Relaxed crystal structures

CsSmZnTe3 (Cmcm), relaxed in r2SCAN+rVV10:
{"group": "Cmcm", "cell": {"a": 4.433, "b": 16.716, "c": 11.788}, "sites": [["Cs", "4c", 0, 0.2567, 0.25], ["Sm", "4a", 0, 0, 0], ["Zn", "4c", 0, 0.5404, 0.25], ["Te", "4c", 0, 0.9417, 0.25], ["Te", "8f", 0, 0.3749, 0.5609]]}

K2SnTe3 (Cmce), relaxed in r2SCAN+rVV10:
{"group": "Cmce", "cell": {"a": 23.043, "b": 8.608, "c": 8.645}, "sites": [["K", "8d", 0.0775, 0, 0], ["K", "8d", 0.2338, 0, 0], ["Sn", "8d", 0.415, 0, 0], ["Te", "8f", 0, 0.1689, 0.3308], ["Te", "16g", 0.1506, 0.1877, 0.6875]]}

KErTe2 (R-3m), relaxed in r2SCAN+rVV10:
{"group": "R-3m", "cell": {"a": 4.42, "c": 24.286}, "sites": [["K", "3a", 0, 0, 0], ["Er", "3b", 0, 0, 0.5], ["Te", "6c", 0, 0, 0.2365]]}
